Relaxed structures from a DFT study of interstitial Si at the Si core of the Frank partial of vacancy type in SiC (P63mc)

They can include metastable forms and reference structures, such as a clean host or a free molecule. Learned potentials proposed many of the starting structures, and made any amorphous part.

The defect in the dipole's cell (C360Si361), relaxed in r2SCAN:
721
Lattice="15.9459 -19.0004 0.0069 16.0182 19.0004 0.1043 0 0 12.3107" pbc="T T T"
Si 21.268 -10.884 0.05
C 15.932 -9.08 0.035
Si 14.173 -8.373 0.028
C 14.184 -6.495 0.048
C 21.251 -8.997 0.057
Si 19.469 -8.439 0.052
Si 24.801 -8.036 0.078
C 19.469 -6.554 0.068
C 24.801 -6.169 0.083
Si 15.967 -5.936 0.063
Si 21.223 -5.873 0.077
Si 26.515 -5.245 0.084
C 16.008 -4.066 0.09
C 21.228 -4.014 0.091
C 10.699 -3.712 0.063
Si 17.766 -3.443 0.094
Si 12.535 -3.339 0.092
Si 22.963 -3.323 0.107
C 26.482 -3.32 0.087
C 17.829 -1.572 0.118
C 23.094 -1.453 0.142
Si 16.099 -0.936 0.131
Si 21.311 -0.916 0.113
C 16.1 0.929 0.142
Si 19.519 1.542 0.098
C 8.988 2.871 0.117
C 24.695 3.051 0.11
C 14.284 3.414 0.141
C 19.482 3.416 0.106
Si 10.731 3.753 0.145
Si 21.246 3.972 0.107
Si 16.025 4.058 0.123
C 10.69 5.613 0.111
Si 7.124 5.752 0.069
C 21.277 5.839 0.094
C 16.008 5.932 0.105
Si 23.076 6.322 0.102
Si 12.459 6.382 0.11
Si 17.771 6.566 0.098
C 7.132 7.661 0.069
C 12.47 8.262 0.095
C 17.769 8.46 0.086
Si 10.664 8.692 0.09
Si 15.994 9.078 0.088
C 10.667 10.576 0.077
Si 14.178 11.558 0.078
C 12.674 -1.512 0.164
Si 10.968 -0.867 0.219
Si 14.371 1.553 0.176
C 11.033 0.921 0.277
Si 9.216 1.028 0.391
Si 24.241 1.233 0.377
Si 6.365 0.227 1.228
C 7.996 -3.324 1.412
Si 4.467 -2.31 1.43
C 4.509 -0.36 1.358
C 16.799 -16.757 1.49
C 18.628 -14.202 1.53
C 13.243 -14.047 1.522
Si 15.039 -13.495 1.528
C 9.734 -11.11 1.532
Si 13.288 -10.831 1.546
C 7.946 -8.394 1.513
Si 11.51 -8.155 1.546
C 6.164 -5.682 1.486
Si 7.968 -5.232 1.47
C 2.64 -2.908 1.462
Si 0.81 0.321 1.45
C 6.358 2.287 1.485
Si 2.679 2.876 1.482
Si 20.415 -13.518 1.554
C 15.046 -11.577 1.551
C 20.406 -11.588 1.58
Si 18.61 -11 1.568
C 18.595 -9.101 1.584
C 13.263 -8.938 1.559
C 23.926 -8.744 1.613
Si 16.824 -8.463 1.579
Si 22.116 -8.309 1.602
C 16.832 -6.574 1.599
C 22.111 -6.444 1.613
C 11.51 -6.272 1.559
Si 18.596 -5.943 1.608
Si 13.328 -5.837 1.589
Si 23.86 -5.72 1.622
C 18.623 -4.072 1.626
C 13.381 -3.988 1.627
C 23.832 -3.908 1.632
Si 15.16 -3.422 1.632
Si 20.372 -3.411 1.628
Si 9.812 -3.013 1.605
Si 25.476 -2.969 1.629
C 29.113 -2.93 1.605
C 20.45 -1.555 1.641
Si 18.699 -0.939 1.647
C 30.91 -0.311 1.578
Si 27.187 0.518 1.604
C 18.674 0.925 1.646
Si 22.182 1.49 1.625
C 27.38 2.504 1.614
Si 29.197 3.016 1.61
Si 8.041 3.314 1.631
C 22.089 3.354 1.642
Si 23.884 3.777 1.65
Si 18.637 4.047 1.648
C 8.035 5.226 1.619
C 23.936 5.636 1.636
C 18.639 5.926 1.637
Si 25.758 5.986 1.63
Si 9.781 6.106 1.643
Si 15.126 6.539 1.644
Si 20.417 6.497 1.633
C 9.802 7.991 1.631
Si 7.986 8.379 1.612
C 15.124 8.426 1.63
C 20.418 8.382 1.623
Si 23.997 8.715 1.627
Si 13.332 8.948 1.631
Si 18.658 9.071 1.623
C 13.32 10.849 1.618
C 18.644 10.97 1.612
Si 11.512 11.311 1.617
Si 22.203 11.406 1.61
Si 16.862 11.63 1.613
C 11.495 13.229 1.615
C 16.847 13.551 1.6
Si 13.22 14.096 1.607
Si 18.645 14.168 1.59
Si 14.982 16.753 1.585
C 15.246 -1.557 1.666
Si 24.195 -1.107 1.665
Si 13.526 -0.914 1.7
C 25.304 0.413 1.706
C 13.55 0.928 1.727
Si 16.942 1.561 1.67
C 11.673 3.327 1.694
C 16.886 3.438 1.661
Si 13.404 3.995 1.678
C 13.37 5.847 1.652
C 9.941 -1.179 1.788
Si 11.816 1.511 1.79
C 8.759 -0.07 2.042
C 7.285 -0.565 2.615
Si 7.182 -2.516 2.906
Si 3.586 0.303 2.928
C 14.061 -16.697 3.039
Si 15.891 -16.101 3.036
C 8.828 -5.957 3.027
Si 5.316 -4.955 3.017
C 5.351 -3.009 2.978
C 1.746 -0.328 2.97
C 3.602 2.236 3.01
Si 5.416 2.909 3.033
C 15.925 -14.176 3.063
Si 17.723 -13.558 3.073
Si 12.393 -13.302 3.065
C 17.722 -11.64 3.1
C 12.391 -11.388 3.083
Si 15.945 -10.975 3.094
Si 21.267 -10.885 3.128
Si 10.641 -10.578 3.073
C 15.932 -9.08 3.112
C 21.251 -8.998 3.136
C 10.599 -8.685 3.079
Si 14.172 -8.373 3.105
Si 19.469 -8.439 3.128
Si 8.846 -7.857 3.051
C 19.47 -6.553 3.145
C 14.184 -6.495 3.125
Si 15.967 -5.936 3.139
Si 10.654 -5.577 3.098
C 10.699 -3.712 3.141
Si 28.166 -2.321 3.146
C 28.094 -0.274 3.134
Si 29.987 0.352 3.125
C 5.393 4.874 3.085
Si 7.124 5.752 3.147
C 7.132 7.661 3.149
Si 19.541 11.579 3.148
C 14.151 13.498 3.146
C 19.532 13.5 3.131
Si 15.936 14.185 3.137
C 15.918 16.113 3.12
Si 17.743 16.747 3.102
Si 24.801 -8.039 3.155
C 24.803 -6.173 3.159
Si 21.224 -5.874 3.15
Si 26.517 -5.249 3.161
C 16.008 -4.066 3.166
C 21.232 -4.012 3.163
Si 17.767 -3.443 3.164
Si 12.535 -3.339 3.17
Si 22.97 -3.328 3.163
C 26.484 -3.318 3.169
C 17.829 -1.572 3.176
C 12.673 -1.512 3.243
C 23.119 -1.444 3.183
Si 16.1 -0.936 3.199
Si 21.32 -0.916 3.166
C 16.104 0.929 3.214
C 21.249 0.901 3.172
Si 24.456 1.241 3.21
Si 19.525 1.538 3.184
C 8.988 2.871 3.195
C 24.733 3.091 3.178
Si 26.556 3.317 3.154
C 14.285 3.413 3.219
C 19.485 3.413 3.186
Si 10.731 3.753 3.223
Si 21.249 3.973 3.175
Si 16.026 4.057 3.2
C 26.619 5.245 3.165
C 10.69 5.613 3.189
C 21.277 5.841 3.172
C 16.008 5.932 3.184
Si 23.076 6.324 3.166
Si 12.459 6.382 3.188
Si 17.772 6.566 3.175
C 23.077 8.199 3.164
C 12.471 8.261 3.173
C 17.769 8.46 3.165
Si 10.665 8.691 3.169
Si 21.323 8.946 3.161
Si 15.994 9.078 3.166
C 10.668 10.574 3.158
C 21.304 10.839 3.151
C 15.976 10.982 3.155
Si 14.177 11.557 3.154
Si 10.968 -0.867 3.298
Si 14.373 1.553 3.251
C 11.033 0.921 3.354
Si 9.216 1.028 3.468
Si 6.364 0.227 4.304
C 4.508 -0.359 4.432
Si 7.968 -5.231 4.548
C 7.996 -3.324 4.49
C 2.64 -2.906 4.537
Si 4.467 -2.31 4.506
Si 0.833 0.323 4.519
C 16.809 -16.753 4.565
C 18.631 -14.199 4.607
C 13.248 -14.041 4.601
Si 15.044 -13.49 4.606
Si 20.417 -13.516 4.632
C 15.048 -11.574 4.63
C 9.737 -11.105 4.611
Si 18.611 -10.998 4.645
Si 13.29 -10.827 4.624
C 13.263 -8.936 4.639
C 7.945 -8.395 4.591
Si 11.51 -8.155 4.624
C 11.511 -6.272 4.637
C 6.165 -5.682 4.564
C 30.96 -0.308 4.639
C 6.358 2.287 4.562
Si 2.684 2.879 4.559
C 20.407 -11.585 4.659
C 18.595 -9.1 4.661
C 23.926 -8.736 4.695
Si 16.824 -8.463 4.656
Si 22.116 -8.307 4.679
C 16.83 -6.575 4.676
C 22.111 -6.441 4.69
Si 18.593 -5.946 4.684
Si 13.328 -5.837 4.666
Si 23.861 -5.721 4.69
C 18.617 -4.076 4.701
C 13.382 -3.987 4.704
C 23.837 -3.91 4.697
Si 15.163 -3.422 4.709
Si 20.36 -3.421 4.693
Si 9.812 -3.013 4.683
Si 25.467 -2.951 4.698
C 29.128 -2.932 4.679
C 15.252 -1.557 4.741
C 20.416 -1.566 4.68
Si 24.192 -1.082 4.699
Si 18.676 -0.941 4.707
Si 27.238 0.532 4.687
C 18.663 0.921 4.722
Si 22.239 1.479 4.685
Si 16.935 1.562 4.747
C 27.393 2.515 4.69
Si 29.211 3.024 4.686
Si 8.041 3.314 4.709
C 22.107 3.346 4.702
C 16.886 3.438 4.74
Si 23.89 3.813 4.692
Si 18.637 4.048 4.723
C 8.035 5.226 4.697
C 23.94 5.654 4.702
C 13.37 5.848 4.73
C 18.64 5.925 4.716
Si 25.765 5.996 4.704
Si 9.78 6.107 4.721
Si 15.124 6.54 4.721
Si 20.419 6.492 4.71
C 9.801 7.993 4.709
Si 7.986 8.383 4.691
C 15.122 8.428 4.708
C 20.42 8.379 4.703
Si 23.996 8.713 4.703
Si 13.329 8.951 4.708
Si 18.658 9.07 4.701
C 13.317 10.855 4.697
C 18.644 10.97 4.69
Si 11.509 11.318 4.699
Si 22.203 11.406 4.688
Si 16.862 11.63 4.69
C 11.491 13.247 4.703
C 16.847 13.553 4.677
Si 13.227 14.097 4.685
Si 18.646 14.169 4.667
Si 15.001 16.754 4.658
Si 13.53 -0.915 4.777
C 25.344 0.415 4.777
C 13.551 0.928 4.802
C 11.673 3.327 4.772
Si 13.404 3.995 4.756
C 9.941 -1.179 4.867
Si 11.816 1.511 4.866
C 8.758 -0.069 5.12
C 7.284 -0.564 5.692
Si 7.182 -2.516 5.984
C 1.757 -0.325 6.049
Si 3.591 0.305 6.006
Si 24.311 1.339 5.99
C 14.084 -16.688 6.114
Si 15.909 -16.092 6.113
C 15.933 -14.17 6.141
Si 12.392 -13.302 6.141
Si 8.846 -7.858 6.129
C 8.828 -5.958 6.105
Si 5.315 -4.954 6.095
C 5.35 -3.008 6.056
C 22.999 -1.511 6.149
C 3.606 2.239 6.088
Si 5.417 2.91 6.111
Si 17.728 -13.554 6.151
C 17.724 -11.637 6.178
C 12.389 -11.39 6.16
Si 15.947 -10.972 6.172
Si 21.268 -10.88 6.207
Si 10.639 -10.578 6.152
C 15.932 -9.078 6.19
C 21.252 -8.989 6.216
C 10.599 -8.686 6.159
Si 14.173 -8.372 6.183
Si 19.467 -8.44 6.207
Si 24.796 -8.021 6.24
C 19.466 -6.556 6.223
C 14.184 -6.494 6.204
C 24.794 -6.139 6.248
Si 15.967 -5.936 6.217
Si 21.216 -5.88 6.226
Si 10.654 -5.577 6.176
Si 26.513 -5.229 6.247
C 16.009 -4.066 6.244
C 21.216 -4.024 6.237
C 10.7 -3.711 6.218
Si 17.768 -3.445 6.243
Si 22.94 -3.362 6.203
Si 12.536 -3.339 6.247
Si 28.213 -2.309 6.218
Si 21.226 -0.932 6.204
C 28.239 -0.266 6.157
Si 30.077 0.359 6.176
C 21.227 0.894 6.225
C 24.717 3.109 6.238
Si 26.557 3.308 6.222
Si 21.26 3.954 6.241
C 5.394 4.876 6.163
C 26.616 5.235 6.243
Si 7.124 5.754 6.224
Si 23.079 6.317 6.244
C 7.131 7.663 6.226
C 23.078 8.193 6.242
C 17.768 8.46 6.242
Si 10.66 8.697 6.246
Si 21.324 8.945 6.239
Si 15.993 9.079 6.244
C 10.661 10.586 6.237
C 21.305 10.838 6.228
C 15.976 10.983 6.232
Si 14.179 11.56 6.232
Si 19.542 11.579 6.226
C 14.154 13.5 6.224
C 19.532 13.501 6.209
Si 15.941 14.187 6.215
C 15.925 16.115 6.198
Si 17.75 16.75 6.18
C 26.477 -3.246 6.255
C 17.836 -1.572 6.257
C 12.676 -1.512 6.32
Si 16.102 -0.936 6.278
C 16.098 0.929 6.291
Si 19.502 1.541 6.254
Si 14.369 1.552 6.328
C 8.988 2.871 6.272
C 14.284 3.414 6.297
C 19.489 3.412 6.262
Si 10.73 3.754 6.3
Si 16.024 4.058 6.277
C 10.689 5.614 6.267
C 21.282 5.824 6.251
C 16.007 5.933 6.261
Si 12.457 6.384 6.265
Si 17.771 6.567 6.252
C 12.467 8.266 6.251
Si 10.969 -0.867 6.375
C 11.033 0.921 6.431
Si 9.216 1.028 6.546
Si 6.365 0.228 7.383
C 4.508 -0.358 7.513
C 16.816 -16.749 7.646
C 6.165 -5.682 7.641
Si 7.968 -5.231 7.626
C 7.996 -3.324 7.567
C 2.641 -2.905 7.617
Si 4.468 -2.309 7.585
Si 0.846 0.326 7.603
C 6.359 2.288 7.64
Si 2.689 2.882 7.638
C 18.634 -14.197 7.686
C 13.253 -14.037 7.678
Si 15.05 -13.486 7.684
Si 20.418 -13.514 7.71
C 15.049 -11.572 7.707
C 20.407 -11.584 7.736
C 9.732 -11.113 7.688
Si 18.611 -10.997 7.724
Si 13.289 -10.828 7.703
C 18.594 -9.1 7.74
C 13.263 -8.937 7.716
Si 16.823 -8.463 7.735
C 7.945 -8.397 7.668
Si 11.51 -8.154 7.702
C 11.511 -6.271 7.715
Si 13.328 -5.837 7.745
C 30.981 -0.301 7.727
Si 27.573 0.552 7.705
Si 18.647 14.169 7.745
Si 15.014 16.76 7.739
C 23.925 -8.732 7.77
Si 22.121 -8.291 7.759
C 16.83 -6.574 7.755
C 22.12 -6.411 7.77
Si 18.592 -5.946 7.763
Si 23.869 -5.661 7.782
C 18.618 -4.074 7.781
C 13.383 -3.987 7.782
C 23.838 -3.784 7.793
Si 15.163 -3.422 7.787
Si 20.363 -3.424 7.783
Si 9.812 -3.013 7.761
Si 25.498 -2.884 7.794
C 29.14 -2.926 7.759
C 15.254 -1.557 7.82
C 20.434 -1.563 7.788
Si 23.564 -1.096 7.789
Si 18.678 -0.942 7.798
C 23.923 0.72 7.764
C 18.652 0.922 7.799
Si 22.044 1.443 7.779
Si 16.926 1.561 7.824
C 27.406 2.514 7.761
Si 29.238 3.039 7.765
Si 8.041 3.314 7.787
C 11.673 3.327 7.849
C 22.11 3.29 7.791
C 16.885 3.439 7.815
Si 23.89 3.779 7.785
Si 13.403 3.996 7.833
Si 18.636 4.05 7.799
C 8.035 5.227 7.775
C 23.932 5.627 7.784
C 13.369 5.849 7.807
C 18.64 5.925 7.791
Si 25.759 5.985 7.782
Si 9.779 6.108 7.799
Si 15.124 6.541 7.799
Si 20.419 6.49 7.785
C 9.799 7.995 7.786
Si 7.984 8.385 7.768
C 15.121 8.429 7.785
C 20.42 8.377 7.778
Si 23.995 8.711 7.781
Si 13.328 8.953 7.786
Si 18.659 9.069 7.778
C 13.316 10.858 7.774
C 18.645 10.97 7.767
Si 11.509 11.324 7.775
Si 22.203 11.406 7.765
Si 16.863 11.631 7.768
C 11.492 13.256 7.776
C 16.848 13.554 7.756
Si 13.233 14.1 7.763
C 9.942 -1.179 7.944
Si 13.531 -0.915 7.855
C 13.55 0.928 7.881
Si 11.816 1.511 7.944
C 8.759 -0.069 8.197
Si 25.582 -0.216 8.308
C 7.284 -0.564 8.77
C 5.35 -3.008 9.134
Si 7.182 -2.516 9.062
C 1.754 -0.324 9.137
Si 3.59 0.306 9.089
C 14.088 -16.685 9.196
Si 15.91 -16.089 9.193
C 15.933 -14.169 9.219
Si 17.728 -13.553 9.229
Si 12.391 -13.305 9.221
C 12.388 -11.393 9.237
Si 10.638 -10.581 9.229
C 10.599 -8.688 9.235
Si 8.845 -7.859 9.207
C 8.828 -5.958 9.182
Si 5.316 -4.954 9.173
C 3.606 2.239 9.168
Si 5.418 2.91 9.189
C 5.394 4.876 9.241
C 17.723 -11.637 9.256
Si 15.946 -10.973 9.252
Si 21.268 -10.879 9.282
C 15.932 -9.079 9.268
C 21.252 -8.988 9.289
Si 14.173 -8.373 9.262
Si 19.467 -8.439 9.284
Si 24.796 -8.019 9.308
C 19.466 -6.555 9.301
C 14.184 -6.495 9.282
C 24.796 -6.136 9.313
Si 15.967 -5.936 9.296
Si 21.217 -5.875 9.314
Si 10.654 -5.577 9.253
Si 26.512 -5.22 9.321
C 16.009 -4.066 9.322
C 21.215 -4.019 9.327
C 10.7 -3.712 9.296
Si 17.768 -3.445 9.324
Si 12.536 -3.338 9.325
C 26.474 -3.226 9.333
Si 28.229 -2.307 9.305
C 17.836 -1.571 9.343
C 28.3 -0.253 9.289
Si 30.101 0.362 9.29
C 21.197 0.89 9.325
Si 19.48 1.544 9.34
C 8.988 2.871 9.35
Si 26.554 3.303 9.32
C 19.483 3.414 9.338
Si 21.253 3.96 9.336
C 26.615 5.229 9.316
C 10.689 5.614 9.344
Si 7.124 5.754 9.302
C 21.28 5.825 9.322
C 16.007 5.933 9.338
Si 23.078 6.312 9.327
Si 12.457 6.385 9.343
Si 17.771 6.567 9.33
C 7.131 7.663 9.303
C 23.079 8.189 9.32
C 12.467 8.266 9.328
C 17.769 8.46 9.319
Si 10.66 8.697 9.323
Si 21.324 8.944 9.315
Si 15.993 9.079 9.321
C 10.66 10.585 9.311
C 21.305 10.836 9.305
C 15.976 10.983 9.309
Si 14.179 11.56 9.311
Si 19.542 11.579 9.303
C 14.155 13.501 9.302
C 19.532 13.501 9.287
Si 15.941 14.187 9.294
C 15.925 16.117 9.282
Si 17.75 16.75 9.262
Si 22.936 -3.337 9.383
C 12.676 -1.512 9.398
Si 16.101 -0.936 9.359
Si 21.216 -0.939 9.378
C 16.097 0.929 9.372
Si 14.369 1.552 9.407
C 24.707 3.137 9.351
C 14.284 3.414 9.373
Si 10.73 3.754 9.378
Si 16.024 4.058 9.355
C 22.983 -1.483 9.451
Si 10.969 -0.867 9.453
C 11.034 0.921 9.51
Si 9.216 1.028 9.624
Si 24.225 1.406 9.591
C 25.5 0.177 10.123
Si 6.364 0.227 10.462
C 7.996 -3.324 10.645
C 4.508 -0.359 10.593
C 16.81 -16.752 10.726
C 7.945 -8.398 10.745
C 6.165 -5.683 10.718
Si 7.968 -5.232 10.703
C 2.64 -2.906 10.697
Si 4.467 -2.309 10.664
Si 0.836 0.324 10.696
Si 27.283 0.52 10.741
C 6.358 2.287 10.718
Si 2.685 2.88 10.717
C 18.632 -14.199 10.764
C 13.242 -14.048 10.755
Si 15.041 -13.494 10.762
Si 20.417 -13.515 10.787
C 15.045 -11.576 10.785
C 20.407 -11.585 10.812
C 9.736 -11.112 10.765
Si 18.611 -10.998 10.802
Si 13.286 -10.832 10.781
C 18.595 -9.1 10.818
C 13.262 -8.939 10.794
C 23.926 -8.735 10.844
Si 16.824 -8.463 10.813
Si 22.116 -8.304 10.837
Si 11.51 -8.156 10.779
C 16.83 -6.575 10.832
C 22.112 -6.437 10.848
C 11.511 -6.272 10.792
Si 18.592 -5.946 10.842
Si 13.328 -5.837 10.822
Si 9.812 -3.013 10.838
C 29.132 -2.93 10.846
C 30.965 -0.306 10.832
Si 22.169 1.484 10.824
C 27.379 2.494 10.843
Si 29.206 3.018 10.844
Si 7.985 8.383 10.844
C 18.644 10.97 10.845
Si 11.509 11.319 10.847
Si 22.203 11.405 10.843
Si 16.863 11.63 10.846
C 11.493 13.248 10.842
C 16.848 13.553 10.834
Si 13.229 14.098 10.842
Si 18.646 14.169 10.824
Si 15.004 16.756 10.826
Si 23.86 -5.707 10.865
C 18.615 -4.076 10.862
C 13.382 -3.987 10.86
C 23.832 -3.893 10.88
Si 15.163 -3.421 10.866
Si 20.356 -3.42 10.874
Si 25.441 -2.904 10.897
C 15.253 -1.557 10.9
C 20.407 -1.565 10.907
Si 13.53 -0.915 10.933
Si 18.67 -0.941 10.894
C 18.652 0.923 10.884
Si 16.927 1.562 10.906
Si 8.041 3.314 10.864
C 11.673 3.327 10.927
C 22.093 3.346 10.876
C 16.884 3.439 10.893
Si 23.877 3.808 10.903
Si 13.404 3.995 10.91
Si 18.635 4.05 10.881
C 8.035 5.226 10.852
C 23.935 5.648 10.878
C 13.37 5.848 10.884
C 18.64 5.926 10.869
Si 25.761 5.986 10.865
Si 9.78 6.107 10.876
Si 15.125 6.54 10.876
Si 20.419 6.492 10.864
C 9.8 7.993 10.863
C 15.122 8.428 10.863
C 20.42 8.378 10.854
Si 23.996 8.71 10.86
Si 13.329 8.951 10.864
Si 18.659 9.069 10.855
C 13.317 10.855 10.851
C 9.941 -1.179 11.021
Si 24.175 -0.969 10.952
C 13.551 0.928 10.96
Si 11.816 1.511 11.022
C 8.759 -0.07 11.275
C 7.285 -0.565 11.848
Si 7.182 -2.516 12.14
C 5.351 -3.009 12.212
C 1.75 -0.328 12.218
Si 3.587 0.304 12.168
C 3.603 2.237 12.246
C 14.058 -16.699 12.271
Si 15.891 -16.102 12.269
C 15.924 -14.178 12.296
Si 17.722 -13.558 12.306
Si 12.382 -13.315 12.299
C 17.721 -11.64 12.333
C 12.385 -11.398 12.316
Si 15.944 -10.975 12.328
Si 10.638 -10.581 12.307
C 10.598 -8.687 12.312
Si 8.845 -7.858 12.284
C 8.828 -5.958 12.26
Si 10.654 -5.577 12.331
Si 5.316 -4.955 12.251
C 28.056 -0.28 12.343
Si 5.416 2.909 12.267
C 5.393 4.874 12.319
Si 17.745 16.747 12.341
Si 28.159 -2.327 12.378
Si 29.985 0.353 12.354
C 21.243 0.911 12.38
Si 26.532 3.281 12.398
C 26.603 5.219 12.396
C 23.077 8.197 12.4
Si 21.323 8.946 12.394
C 21.305 10.838 12.383
C 15.976 10.982 12.387
Si 19.541 11.579 12.381
C 14.152 13.498 12.381
C 19.532 13.5 12.365
Si 15.938 14.186 12.373
C 15.92 16.113 12.362
